Relaxed structures: bilayer VOF3

The layers stand free in vacuum.

One layer alone (12 F, 4 O and 4 V atoms), relaxed in r2SCAN+rVV10:
20
Lattice="4.9687 0 0 0 9.2038 0 0 0 25.92" pbc="T T F"
F 4.32 2.935 13.502
F 3.133 7.537 13.502
O 1.572 4.149 13.955
O 0.912 8.751 13.955
V 0.365 3.569 14.732
V 2.12 8.171 14.732
F 3.208 0.529 14.921
F 4.245 5.131 14.921
F 1.023 2.059 15.409
F 1.462 6.661 15.409
F 3.507 2.796 16.045
F 3.946 7.398 16.045
F 0.727 4.327 16.531
F 1.757 8.929 16.531
V 2.847 1.287 16.721
V 4.606 5.889 16.721
O 4.054 0.704 17.497
O 3.399 5.306 17.497
F 1.834 1.921 17.952
F 0.651 6.523 17.952
